Relaxed structures: Nb6NiPt

In Nb6NiPt, every Nb atom was replaced by Ti, Cr, Hf or Ta. Each began in the structure of Nb6NiPt, and the atoms and the lattice relaxed within its symmetry.

Nb6NiPt (Pm-3), relaxed in LDA (our DFT code):
{"group": "Pm-3", "cell": {"a": 5.051}, "sites": [["Nb", "6f", 0, 0.5, 0.248], ["Ni", "1a", 0, 0, 0], ["Pt", "1b", 0.5, 0.5, 0.5]]}

Ti6NiPt (Pm-3), relaxed in r2SCAN (our DFT code):
{"group": "Pm-3", "cell": {"a": 4.972}, "sites": [["Ni", "1a", 0, 0, 0], ["Pt", "1b", 0.5, 0.5, 0.5], ["Ti", "6f", 0, 0.5, 0.2444]]}

Ti6NiPt (Pm-3), relaxed in PBEsol (VASP):
{"group": "Pm-3", "cell": {"a": 4.929}, "sites": [["Ni", "1a", 0, 0, 0], ["Pt", "1b", 0.5, 0.5, 0.5], ["Ti", "6f", 0, 0.5, 0.2451]]}

Ti6NiPt (Pm-3), relaxed in LDA (our DFT code):
{"group": "Pm-3", "cell": {"a": 4.876}, "sites": [["Ni", "1a", 0, 0, 0], ["Pt", "1b", 0.5, 0.5, 0.5], ["Ti", "6f", 0, 0.5, 0.2433]]}

Ti6NiPt (Pm-3), relaxed in r2SCAN+rVV10 (our DFT code):
{"group": "Pm-3", "cell": {"a": 4.957}, "sites": [["Ni", "1a", 0, 0, 0], ["Pt", "1b", 0.5, 0.5, 0.5], ["Ti", "6f", 0, 0.5, 0.2442]]}

Ti6NiPt (Pm-3), relaxed in HSE06 (our DFT code):
{"group": "Pm-3", "cell": {"a": 4.961}, "sites": [["Ni", "1a", 0, 0, 0], ["Pt", "1b", 0.5, 0.5, 0.5], ["Ti", "6f", 0, 0.5, 0.2436]]}

Cr6NiPt (Pm-3), relaxed in r2SCAN (our DFT code):
{"group": "Pm-3", "cell": {"a": 4.562}, "sites": [["Cr", "6f", 0, 0.5, 0.2274], ["Ni", "1a", 0, 0, 0], ["Pt", "1b", 0.5, 0.5, 0.5]]}

Cr6NiPt (Pm-3), relaxed in PBEsol (VASP):
{"group": "Pm-3", "cell": {"a": 4.537}, "sites": [["Cr", "6f", 0, 0.5, 0.2339], ["Ni", "1a", 0, 0, 0], ["Pt", "1b", 0.5, 0.5, 0.5]]}

Cr6NiPt (Pm-3), relaxed in LDA (our DFT code):
{"group": "Pm-3", "cell": {"a": 4.501}, "sites": [["Cr", "6f", 0, 0.5, 0.2306], ["Ni", "1a", 0, 0, 0], ["Pt", "1b", 0.5, 0.5, 0.5]]}

Cr6NiPt (Pm-3), relaxed in r2SCAN+rVV10 (our DFT code):
{"group": "Pm-3", "cell": {"a": 4.549}, "sites": [["Cr", "6f", 0, 0.5, 0.2288], ["Ni", "1a", 0, 0, 0], ["Pt", "1b", 0.5, 0.5, 0.5]]}

Cr6NiPt (Pm-3), relaxed in HSE06 (our DFT code):
{"group": "Pm-3", "cell": {"a": 4.543}, "sites": [["Cr", "6f", 0, 0.5, 0.2179], ["Ni", "1a", 0, 0, 0], ["Pt", "1b", 0.5, 0.5, 0.5]]}

Hf6NiPt (Pm-3), relaxed in PBEsol (VASP):
{"group": "Pm-3", "cell": {"a": 5.3}, "sites": [["Hf", "6f", 0, 0.5, 0.2489], ["Ni", "1a", 0, 0, 0], ["Pt", "1b", 0.5, 0.5, 0.5]]}

Hf6NiPt (Pm-3), relaxed in LDA (our DFT code):
{"group": "Pm-3", "cell": {"a": 5.249}, "sites": [["Hf", "6f", 0, 0.5, 0.2483], ["Ni", "1a", 0, 0, 0], ["Pt", "1b", 0.5, 0.5, 0.5]]}

Hf6NiPt (Pm-3), relaxed in r2SCAN+rVV10 (our DFT code):
{"group": "Pm-3", "cell": {"a": 5.329}, "sites": [["Hf", "6f", 0, 0.5, 0.2484], ["Ni", "1a", 0, 0, 0], ["Pt", "1b", 0.5, 0.5, 0.5]]}

Hf6NiPt (Pm-3), relaxed in HSE06 (our DFT code):
{"group": "Pm-3", "cell": {"a": 5.371}, "sites": [["Hf", "6f", 0, 0.5, 0.2504], ["Ni", "1a", 0, 0, 0], ["Pt", "1b", 0.5, 0.5, 0.5]]}

Ta6NiPt (Pm-3), relaxed in PBEsol (VASP):
{"group": "Pm-3", "cell": {"a": 5.091}, "sites": [["Ni", "1a", 0, 0, 0], ["Pt", "1b", 0.5, 0.5, 0.5], ["Ta", "6f", 0, 0.5, 0.249]]}

Ta6NiPt (Pm-3), relaxed in LDA (our DFT code):
{"group": "Pm-3", "cell": {"a": 5.051}, "sites": [["Ni", "1a", 0, 0, 0], ["Pt", "1b", 0.5, 0.5, 0.5], ["Ta", "6f", 0, 0.5, 0.2488]]}

Ta6NiPt (Pm-3), relaxed in r2SCAN+rVV10 (our DFT code):
{"group": "Pm-3", "cell": {"a": 5.102}, "sites": [["Ni", "1a", 0, 0, 0], ["Pt", "1b", 0.5, 0.5, 0.5], ["Ta", "6f", 0, 0.5, 0.2488]]}

Ta6NiPt (Pm-3), relaxed in HSE06 (our DFT code):
{"group": "Pm-3", "cell": {"a": 5.116}, "sites": [["Ni", "1a", 0, 0, 0], ["Pt", "1b", 0.5, 0.5, 0.5], ["Ta", "6f", 0, 0.5, 0.2489]]}

Hf6NiPt (Pm-3), held on the lattice of Nb6NiPt, relaxed in r2SCAN (our DFT code):
{"group": "Pm-3", "cell": {"a": 5.125}, "sites": [["Hf", "6f", 0, 0.5, 0.246], ["Ni", "1a", 0, 0, 0], ["Pt", "1b", 0.5, 0.5, 0.5]]}

Hf6NiPt (Pm-3), held on the lattice of Nb6NiPt, relaxed in PBEsol (VASP):
{"group": "Pm-3", "cell": {"a": 5.083}, "sites": [["Hf", "6f", 0, 0.5, 0.2467], ["Ni", "1a", 0, 0, 0], ["Pt", "1b", 0.5, 0.5, 0.5]]}

Hf6NiPt (Pm-3), held on the lattice of Nb6NiPt, relaxed in LDA (our DFT code):
{"group": "Pm-3", "cell": {"a": 5.051}, "sites": [["Hf", "6f", 0, 0.5, 0.2463], ["Ni", "1a", 0, 0, 0], ["Pt", "1b", 0.5, 0.5, 0.5]]}

Hf6NiPt (Pm-3), held on the lattice of Nb6NiPt, relaxed in r2SCAN+rVV10 (our DFT code):
{"group": "Pm-3", "cell": {"a": 5.111}, "sites": [["Hf", "6f", 0, 0.5, 0.2458], ["Ni", "1a", 0, 0, 0], ["Pt", "1b", 0.5, 0.5, 0.5]]}

Hf6NiPt (Pm-3), held on the lattice of Nb6NiPt, relaxed in HSE06 (our DFT code):
{"group": "Pm-3", "cell": {"a": 5.107}, "sites": [["Hf", "6f", 0, 0.5, 0.2455], ["Ni", "1a", 0, 0, 0], ["Pt", "1b", 0.5, 0.5, 0.5]]}
